Relaxed surfaces of Ba3Ge2N2 (P21/m)

Miller indices refer to the conventional cell with roughly a = 9.6 Å, b = 4.0 Å, c = 10.1 Å, beta = 113.5°. A slab's termination, or an adsorbate's site, needn't be the most stable one. Unless it was free, the lattice is the bulk crystal's, which may come from another functional.

A (20-1) slab (18 Ba, 12 Ge and 12 N atoms), relaxed in r2SCAN+rVV10:
42
Lattice="4.0163 0 0 0 18.5829 0 0 0 29.0701" pbc="T T F"
Ba 3.012 1.442 7.955
Ba 1.004 5.253 8.29
Ge 3.012 7.787 9.076
N 1.004 18.563 9.086
Ba 1.004 10.465 9.217
Ge 1.004 14.234 9.378
N 1.004 2.92 9.458
N 3.012 6.07 9.889
Ba 3.012 16.938 10.058
Ge 3.012 13.055 10.229
Ge 1.004 1.274 10.427
N 3.012 9.026 10.496
Ba 3.012 3.801 11.253
Ba 1.004 7.356 11.644
Ba 3.012 10.462 12.797
Ba 1.004 13.988 13.009
Ge 3.012 16.629 13.729
Ba 1.004 0.797 13.856
N 1.004 8.767 13.981
Ge 1.004 4.613 14.054
N 1.004 11.722 14.441
N 3.012 14.978 14.629
Ge 3.012 3.505 15.016
N 3.012 17.934 15.09
Ba 3.012 7.32 15.214
Ge 1.004 10.071 15.341
Ba 3.012 12.713 16.061
Ba 1.004 16.238 16.273
Ba 3.012 0.761 17.426
Ba 1.004 4.316 17.817
Ge 3.012 6.844 18.643
N 1.004 17.674 18.574
Ge 1.004 13.646 18.841
Ba 1.004 9.763 19.012
N 1.004 2.047 19.181
N 3.012 5.198 19.612
Ge 3.012 12.466 19.692
Ba 3.012 16.236 19.853
Ge 1.004 0.331 19.994
N 3.012 8.137 19.985
Ba 3.012 2.864 20.78
Ba 1.004 6.675 21.115

A (101) slab (12 Ba, 8 Ge and 8 N atoms), relaxed in r2SCAN+rVV10:
28
Lattice="4.0163 0 0 0 16.5236 0 0 0 26.8817" pbc="T T F"
Ba 1.004 14.355 8.132
Ba 3.012 5.284 9.195
N 1.004 3.53 9.411
Ba 3.012 1.425 9.563
N 3.012 15.113 9.636
Ge 1.004 7.881 10.153
Ge 3.012 13.27 10.309
Ge 1.004 3.362 11.255
Ge 3.012 8.327 11.539
N 1.004 1.507 11.602
Ba 1.004 15.326 11.837
Ba 1.004 11.232 12.035
N 3.012 13.312 12.168
Ba 1.004 6.09 13.362
Ba 3.012 1.883 13.519
N 1.004 11.185 14.714
Ba 3.012 13.264 14.846
Ba 3.012 9.171 15.044
N 3.012 6.466 15.28
Ge 1.004 16.169 15.343
Ge 3.012 4.611 15.627
Ge 1.004 11.227 16.572
Ge 3.012 0.091 16.728
N 1.004 9.384 17.246
Ba 1.004 6.548 17.319
N 3.012 4.443 17.471
Ba 1.004 2.689 17.687
Ba 3.012 10.141 18.749

A (21-1) slab (24 Ba, 16 Ge and 16 N atoms), relaxed in r2SCAN+rVV10:
56
Lattice="10.8792 0 0 -4.3231 10.6871 0 0 0 27.4847" pbc="T T F"
Ba 1.801 0.047 8.064
Ge 3.397 2.754 8.151
N 4.274 1.185 8.638
Ba 6.585 2.775 8.846
Ge -1.793 5.271 8.799
Ba 6.31 7.26 8.8
N 1.782 2.55 9.073
Ba 1.213 9.794 9.315
Ba 1.693 5.195 9.435
N 6.316 9.943 9.536
Ge -1.353 7.481 9.636
Ge 4.484 9.819 9.607
N 7.834 0.646 9.868
Ba -0.542 2.024 10.3
Ge 4.896 4.907 10.901
Ba 3.382 2.025 11.279
N 5.912 3.407 11.456
Ge 0.005 7.319 11.729
N 3.25 4.845 11.84
Ba -3.148 9.501 11.85
Ba 8.16 4.969 12.001
Ba 7.143 1.288 12.436
Ba 3.395 7.493 12.408
N 1.2 1.414 12.716
Ge 0.254 9.621 12.65
N 9.425 2.787 12.91
Ba 1.053 4.187 13.375
Ge -0.478 1.316 13.549
Ge 6.409 7.12 13.936
Ba 4.878 4.25 14.11
N 7.385 5.65 14.574
N 4.731 7.023 14.769
Ge 1.353 9.502 14.834
Ba -1.212 7.149 15.049
Ba 2.536 0.944 15.077
Ba 8.65 3.468 15.484
N 2.68 3.592 15.644
Ba 4.755 9.622 15.635
Ge 5.926 1.117 15.755
N 0.019 5.03 16.028
Ba 2.548 6.411 16.205
Ge 1.035 3.53 16.583
Ba 6.473 6.412 17.184
N -1.903 7.79 17.616
Ge 7.284 0.955 17.849
N 6.171 9.18 17.949
Ge -2.876 9.304 17.878
Ba 4.237 3.242 18.05
Ba 0.395 9.329 18.169
N 4.149 5.886 18.412
Ba -0.654 5.661 18.639
Ba -0.379 1.177 18.685
Ge 7.723 3.166 18.686
N 1.657 7.251 18.847
Ge 2.534 5.683 19.334
Ba 4.13 8.39 19.421

A (10-2) slab (18 Ba, 12 Ge and 12 N atoms), relaxed in r2SCAN+rVV10:
42
Lattice="4.0163 0 0 0 17.7952 0 0 0 31.5323" pbc="T T F"
Ba 1.004 1.9 8.019
Ba 3.012 6.368 8.779
N 1.004 7.984 9.239
N 3.012 1.62 9.508
Ba 3.012 9.973 9.869
Ge 3.012 3.258 10.437
Ge 3.012 13.55 10.712
Ge 1.004 7.718 11.102
Ge 1.004 14.961 11.051
Ba 1.004 0.782 11.53
N 1.004 9.447 11.834
N 3.012 2.807 12.253
Ba 1.004 4.675 12.761
Ba 1.004 11.839 12.963
Ba 3.012 8.625 13.657
Ba 3.012 15.796 13.755
N 1.004 17.705 14.117
N 3.012 11.026 14.736
Ba 3.012 1.835 14.77
Ge 3.012 5.431 15.586
Ge 3.012 12.706 15.562
Ge 1.004 6.852 15.946
Ge 1.004 17.372 15.97
N 1.004 1.257 16.796
Ba 1.004 10.448 16.762
N 3.012 12.373 17.415
Ba 1.004 14.282 17.778
Ba 1.004 3.658 17.875
Ba 3.012 0.444 18.569
Ba 3.012 7.608 18.771
N 1.004 9.476 19.279
N 3.012 2.836 19.698
Ba 3.012 11.501 20.003
Ge 3.012 4.565 20.431
Ge 3.012 15.117 20.482
Ge 1.004 16.528 20.82
Ge 1.004 9.025 21.095
Ba 1.004 2.31 21.663
N 1.004 10.663 22.024
N 3.012 4.299 22.293
Ba 1.004 5.915 22.753
Ba 3.012 10.383 23.514

A (011) slab (18 Ba, 12 Ge and 12 N atoms), relaxed in r2SCAN+rVV10:
42
Lattice="9.6268 0 0 -4.0579 10.0941 0 0 0 26.2925" pbc="T T F"
Ba 5.528 8.94 7.958
Ba 6.284 4.903 8.097
Ge 3.048 5.511 8.458
Ge 6.744 1.705 8.906
N 7.771 0.193 9.011
Ba 3.046 1.968 9.118
N -2.356 7.021 9.095
Ge -1.299 8.475 9.542
N 7.542 3.174 9.726
N -2.458 9.897 9.916
Ba 2.193 8.511 10.075
Ba -0.434 5.214 10.307
Ge 3.342 5.186 10.8
Ba 9.1 1.128 11.074
Ba 5.896 7.386 11.537
Ba 6.04 3.347 12.05
Ge 2.254 3.36 12.016
N 3.777 8.892 12.439
Ba 3.077 0.045 12.621
N -1.968 5.337 12.671
Ge 6.578 0.074 13.013
Ge -1.009 6.824 13.279
N 7.537 1.561 13.621
Ba 2.492 6.853 13.672
N -2.266 8.1 13.854
Ba -0.472 3.551 14.243
Ge 3.315 3.538 14.276
Ba 5.242 9.606 14.756
Ba 6.096 5.77 15.218
Ge 2.227 1.712 15.493
Ba 6.003 1.684 15.986
Ba -0.682 8.482 16.218
N 3.969 7.096 16.377
N 7.654 3.724 16.566
Ge 2.81 8.517 16.751
Ba 2.523 4.93 17.174
N 3.867 9.972 17.198
N -2.202 6.705 17.281
Ge -1.175 5.193 17.386
Ge 2.521 1.387 17.834
Ba -0.716 1.995 18.196
Ba 5.61 8.052 18.334

A (112) slab (24 Ba, 16 Ge and 16 N atoms), relaxed in r2SCAN+rVV10 with the first 26 atoms held:
56
Lattice="10.431 0 0 -0.6522 12.8967 0 0 0 28.196" pbc="T T F"
Ge 3.928 0.112 11.943
N 0.094 5.916 12.311
Ba 0.133 12.27 12.432
N 2.774 1.455 12.574
Ba 4.812 3.338 12.554
Ge 6.535 8.606 12.601
Ge 4.79 6.87 12.934
N 9.203 1.125 12.96
Ba 6.513 12.138 12.981
Ba 0.761 3.206 13.103
N 0.8 9.56 13.223
Ge 8.05 2.468 13.592
Ba 8.275 5.834 13.954
Ba 1.504 7.063 14.242
Ge 1.729 10.429 14.604
N 8.978 3.336 14.973
Ba 9.017 9.69 15.093
Ba 3.265 0.759 15.215
N 0.576 11.772 15.236
Ge 4.989 6.027 15.262
Ge 3.243 4.29 15.595
Ba 4.967 9.558 15.642
N 7.004 11.442 15.622
Ba 9.646 0.627 15.764
N 9.685 6.981 15.885
Ge 5.851 12.785 16.253
Ba 4.617 12.206 8.99
Ge 5.491 2.849 9.483
Ba 2.355 1.862 9.883
N 4.23 4.102 10.002
Ba 6.264 6.066 9.998
Ge 7.882 11.284 9.998
Ba 2.177 5.595 10.28
Ge 6.29 9.531 10.285
Ba 8.588 1.853 10.375
N 0.38 3.611 10.435
N 5.296 1.334 10.563
N 2.483 12.036 10.562
Ge 9.587 4.99 10.938
Ba 9.702 8.512 11.358
Ba 3.15 9.795 11.72
Ba 6.629 3.102 16.476
Ba 0.076 4.385 16.838
Ge 0.192 7.907 17.258
N 7.296 0.86 17.634
N 4.483 11.562 17.633
N 9.399 9.286 17.761
Ba 1.191 11.043 17.821
Ge 3.489 3.366 17.911
Ba 7.602 7.301 17.916
Ge 1.897 1.612 18.198
Ba 3.515 6.83 18.198
N 5.548 8.795 18.194
Ba 7.424 11.035 18.313
Ge 4.288 10.047 18.713
Ba 5.162 0.691 19.206

A (211) slab (24 Ba, 16 Ge and 16 N atoms), relaxed in r2SCAN+rVV10 with the first 26 atoms held:
56
Lattice="10.8792 0 0 0.6254 12.5222 0 0 0 25.966" pbc="T T F"
Ba 1.15 0.408 11.245
Ba 8.041 10.406 11.188
N 3.145 10.521 11.379
Ge 4.806 11.399 11.431
Ge 8.582 1.206 11.565
Ba 4.751 8.139 11.618
Ba 0.948 8.954 11.72
Ge 7.37 3.365 11.773
Ge 0.893 5.695 11.907
N 2.554 6.572 11.959
Ba 3.923 4.163 12.092
Ba 8.537 6.688 12.149
N 5.78 10.576 12.809
N 9.316 9.167 13.157
Ba 5.933 0.534 13.817
Ba 10.546 3.059 13.874
N 1.037 0.649 14.007
Ge 2.698 1.527 14.059
Ge 7.1 3.857 14.193
Ba 3.268 10.79 14.246
Ba 10.344 11.604 14.348
Ge 5.888 6.015 14.401
Ge 10.289 8.345 14.535
N 1.071 9.223 14.587
Ba 2.441 6.813 14.721
Ba 7.055 9.338 14.778
Ba 9.525 7.886 8.615
Ba 3.359 10.285 8.706
Ge 6.172 8.694 8.776
Ba 6.157 5.495 8.879
N 4.522 7.774 8.967
Ge 10.784 10.96 9.121
Ge 9.009 0.526 9.15
Ba 2.483 6.072 9.171
Ba 5.784 1.456 9.426
Ge 2.847 2.697 9.362
N 4.321 3.822 9.375
Ba 10.16 3.754 9.677
N 7.315 7.815 10.01
N 10.84 6.447 10.397
N 1.598 3.413 10.493
N 1.993 3.809 15.473
N 3.63 0.774 15.569
N 7.781 11.928 15.955
Ba 4.31 3.468 16.289
Ba 8.686 5.765 16.539
N 10.149 3.399 16.591
Ge 0.743 4.525 16.604
Ba 1.108 1.15 16.795
Ge 5.461 6.695 16.816
Ge 4.311 8.783 16.845
N 10.573 11.97 16.999
Ba 8.313 1.726 17.087
Ge 8.923 11.05 17.19
Ba 0.857 9.459 17.26
Ba 5.57 11.858 17.351

A (111) slab (24 Ba, 16 Ge and 16 N atoms), relaxed in r2SCAN+rVV10 with the first 24 atoms held:
56
Lattice="10.431 0 0 -2.1986 10.6547 0 0 0 28.7138" pbc="T T F"
Ba 4.812 2.847 12.028
Ge 1.729 10.224 12.242
N 2.774 1.028 12.518
Ba 0.761 2.856 12.592
Ba 1.504 6.875 12.732
Ba 8.275 5.613 12.76
Ba -1.414 9.632 12.9
N 9.203 0.805 12.974
Ge 8.05 2.263 13.25
Ba 4.967 9.641 13.465
Ge 4.989 6.126 13.979
N -0.746 7.206 14.343
N 8.978 3.449 14.37
Ge 3.243 4.528 14.735
Ba 3.265 1.014 15.249
Ge 0.183 8.391 15.464
N -0.971 9.85 15.74
Ba 9.646 1.023 15.814
Ba 6.728 3.78 15.982
Ba -0.042 5.042 15.954
Ba 7.471 7.799 16.122
N 5.458 9.627 16.196
Ge 6.503 0.43 16.472
Ba 3.421 7.808 16.686
Ge 6.775 8.367 8.559
Ba 6.322 4.84 8.856
Ba 2.264 4.461 9.237
Ge 5.566 1.56 9.27
N 4.318 2.919 9.366
Ba -0.526 7.455 9.521
Ba 3.384 8.803 9.579
Ba 2.397 0.805 9.757
N 0.441 2.627 9.916
Ge -0.805 4.061 9.987
Ba 8.744 0.888 10.179
N 5.302 0.393 10.74
Ge 6.596 7.89 10.888
N 0.095 5.363 11.024
N 0.848 9.01 11
Ge 4.74 6.337 11.509
Ge 3.492 4.318 17.204
N 7.385 1.645 17.714
N 8.137 5.292 17.69
Ge 1.636 2.765 17.826
N 2.93 10.262 17.973
Ba -0.512 9.767 18.535
Ge 9.037 6.594 18.726
N 7.791 8.027 18.798
Ba 5.835 9.85 18.957
Ba 4.848 1.852 19.135
Ba 8.758 3.2 19.192
N 3.915 7.736 19.347
Ge 2.666 9.094 19.444
Ba 5.968 6.194 19.477
Ba 1.911 5.815 19.858
Ge 1.458 2.287 20.155

A (11-2) slab (24 Ba, 16 Ge and 16 N atoms), relaxed in r2SCAN+rVV10:
56
Lattice="10.431 0 0 3.5931 10.9541 0 0 0 28.7453" pbc="T T F"
N 1.448 1.108 8.551
Ge 6.111 10.635 8.781
Ba 7.442 7.652 9.039
Ge 10.695 6.404 9.187
Ba 1.868 3.36 9.315
Ba 8.36 3.821 9.475
N 5.231 9.255 9.697
Ba 9.995 0.074 9.831
N 6.182 5.529 9.832
Ba 3.814 7.064 10.058
Ge 5.201 3.996 10.184
Ba 5.576 0.547 10.299
Ge 10.784 8.471 10.332
N 10.102 2.872 11.114
N 6.282 2.936 11.277
Ge 8.976 8.418 12.084
Ge 0.85 1.945 12.248
Ba 5.776 9.67 12.297
Ba 10.611 5.271 12.445
Ba 6.604 5.73 12.591
N 10.4 0.363 12.709
N 4.346 7.558 12.775
Ba 8.187 2.195 13.062
Ba 4.125 2.703 13.295
Ge 3.437 6.003 13.326
Ba 12.535 9.14 13.294
Ge 9.204 10.471 13.488
N 8.526 4.809 14.235
N 4.604 5.09 14.511
Ge 7.52 10.382 15.257
Ge 9.693 3.896 15.42
Ba 0.595 0.759 15.451
Ba 9.005 7.196 15.45
Ba 4.943 7.704 15.683
N 8.784 2.341 15.97
N 13.16 9.536 16.036
Ba 6.526 4.169 16.154
Ba 2.519 4.628 16.3
Ba 7.353 0.229 16.449
Ge 12.28 7.954 16.498
Ge 4.154 1.481 16.661
N 6.848 6.963 17.468
N 3.028 7.027 17.631
Ge 2.346 1.428 18.413
Ba 7.553 9.351 18.446
Ge 7.929 5.903 18.561
Ba 9.316 2.835 18.688
N 6.948 4.37 18.913
Ba 13.566 9.825 18.914
N 7.899 0.644 19.049
Ba 4.77 6.078 19.27
Ba 11.261 6.539 19.43
Ge 2.435 3.495 19.559
Ba 5.688 2.247 19.707
Ge 10.612 10.218 19.964
N 11.682 8.791 20.194

A (21-2) slab (24 Ba, 16 Ge and 16 N atoms), relaxed in r2SCAN+rVV10:
56
Lattice="10.8062 0 0 -4.9611 11.5145 0 0 0 26.646" pbc="T T F"
Ba 7.704 2.366 8.512
Ge 1.285 10.637 8.587
Ba 1.128 1.394 8.929
Ba 3.974 3.958 8.874
Ge -0.32 4.265 8.856
Ba 1.585 6.967 8.921
Ge 5.961 6.367 9.001
N 1.518 4.098 9.077
N 4.147 6.683 9.09
Ba 4.748 9.452 9.291
Ge 4.747 0.668 9.686
Ba -2.124 9.202 9.759
N -1.003 2.861 9.906
N 6.798 7.526 10.131
N -4.075 11.068 10.703
Ba 8.084 5.164 11.186
Ge 6.067 2.046 11.308
N 1.661 7.202 11.732
Ge -0.222 7.257 11.746
Ba 1.161 4.344 11.824
Ba 4.303 6.977 11.885
Ba 1.692 9.985 11.889
Ba 9.545 1.192 11.983
N 4.379 9.766 11.95
Ge 6.234 9.889 12.085
Ge 4.653 3.672 12.491
Ba 2.716 0.676 12.551
N -0.812 6.015 13.052
N 0.812 2.39 13.594
Ba -2.716 7.729 14.096
Ge 6.153 4.733 14.155
Ge -0.389 10.031 14.561
Ba 1.261 7.214 14.663
N 1.466 10.154 14.696
Ba 6.504 1.429 14.761
Ba -1.161 4.061 14.822
Ba 4.153 9.935 14.757
Ge 0.222 1.148 14.9
N 9.145 1.204 14.914
Ge 4.739 6.359 15.338
Ba 2.723 3.241 15.46
N -0.886 8.852 15.943
N 4.008 0.88 16.515
N 1.003 5.544 16.74
Ba -2.837 10.718 16.887
Ge 6.059 7.738 16.96
Ba 1.097 10.468 17.355
N 6.659 1.723 17.556
Ge 4.845 2.038 17.645
N -1.518 4.307 17.569
Ba 9.221 1.438 17.725
Ba -1.128 7.011 17.717
Ge 0.32 4.141 17.79
Ba 6.832 4.447 17.772
Ba 3.102 6.04 18.134
Ge 4.56 9.283 18.059

A (11-1) slab (18 Ba, 12 Ge and 12 N atoms), relaxed in r2SCAN+rVV10:
42
Lattice="10.431 0 0 5.1395 9.5057 0 0 0 26.6953" pbc="T T F"
Ba 3.381 1.571 8.31
Ba 9.735 1.698 8.42
Ge 12.24 4.271 8.909
N 7.688 3.413 9.24
Ba 9.04 5.566 9.237
Ge 6.719 1.83 9.286
N 1.33 0.467 9.624
Ge 7.544 8.483 9.82
Ba 5.344 4.778 9.985
N 7.9 0.661 10.139
N 6.75 6.949 10.36
Ge 12.404 5.804 10.738
Ba 14.945 8.578 11.161
Ba 10.954 8.952 11.329
Ba 1.656 2.227 11.721
Ba 8.191 2.642 12.034
Ge 10.549 5.317 12.322
Ge 4.984 2.584 12.621
N 5.873 4.239 12.705
Ba 7.308 6.459 12.957
N 10.116 1.194 13.275
N 6.107 1.314 13.42
Ba 3.623 5.555 13.738
N 5.059 7.775 13.991
Ge 5.947 9.43 14.075
Ge 10.813 6.697 14.373
Ba 13.171 9.372 14.661
Ba 4.136 0.281 14.974
Ba 10.408 3.062 15.367
Ba 6.417 3.436 15.534
Ge 8.959 6.21 15.957
N 4.181 5.065 16.336
N 8.323 1.847 16.556
Ba 5.587 7.236 16.711
Ge 3.387 3.531 16.875
N 4.462 2.042 17.071
Ge 9.504 0.679 17.409
Ba 12.322 6.448 17.458
N 13.674 8.602 17.455
Ge 9.123 7.743 17.786
Ba 6.488 0.81 18.276
Ba 2.411 0.937 18.385

A (21-3) slab (30 Ba, 20 Ge and 20 N atoms), relaxed in r2SCAN+rVV10:
70
Lattice="11.5284 0 0 -1.8519 12.4003 0 0 0 30.241" pbc="T T F"
N -0.357 11.951 8.627
Ba 3.716 0.216 9.127
Ge -1.472 10.616 9.072
Ba 0.026 1.412 9.455
Ge 7.875 3.046 9.738
Ba 7.77 8.522 9.933
N 8.542 11.243 9.964
Ba 6.077 11.982 10.211
N 2.678 2.176 10.566
N 5.37 9.232 10.591
Ge 7.64 5.134 10.826
Ba 4.368 6.694 10.8
Ge 3.605 9.823 10.774
Ba 0.409 8.604 11.195
Ba 5.005 2.855 11.663
Ba 1.354 4.232 11.912
Ge 9.724 6.055 11.89
Ge 2.113 1.143 12.003
N 2.888 8.74 12.135
N 0.353 1.689 12.351
Ba 9.13 11.459 12.563
Ba 9.355 2.503 12.79
N 3.971 5.151 12.85
N 6.678 12.251 12.917
Ge 8.956 8.032 13.223
Ge 6.768 0.362 13.329
Ba 5.657 9.595 13.331
Ba 2.029 11.106 13.701
Ba 6.444 5.687 14.114
Ge 3.461 4.056 14.333
Ba 2.771 7.198 14.371
Ge -0.562 8.853 14.426
N 1.678 4.547 14.69
N 4.416 11.752 14.844
Ba 0.918 1.889 15.093
Ba -0.8 5.385 15.148
N 5.378 7.922 15.397
N 9.968 2.726 15.551
Ge -1.172 10.821 15.815
Ba 8.875 0.076 15.87
Ge 8.185 3.218 15.908
Ba 5.203 1.587 16.127
Ba 7.765 8.568 16.54
Ge 4.878 6.912 16.912
Ba 4.137 10.079 16.91
Ge 0.839 11.642 17.018
N 3.116 7.423 17.324
N 7.675 2.123 17.391
Ba 2.291 4.771 17.451
Ba 0.664 8.216 17.678
N -0.235 5.585 17.89
N 6.906 10.934 18.106
Ge 9.534 6.13 18.239
Ba 10.293 3.042 18.329
Ge 1.922 1.219 18.351
Ba 6.641 4.419 18.578
Ba 9.385 11.07 19.046
Ba 7.278 0.58 19.441
Ge 4.007 2.14 19.415
Ge 6.189 9.851 19.467
N 8.968 5.098 19.675
N 4.424 10.442 19.65
Ba 3.717 7.692 20.03
N 1.253 8.431 20.277
Ba 2.024 11.152 20.308
Ge 3.771 4.228 20.503
Ba 0.092 5.861 20.786
Ba 7.93 7.058 21.114
Ge -0.262 9.058 21.169
N 10.152 7.723 21.614
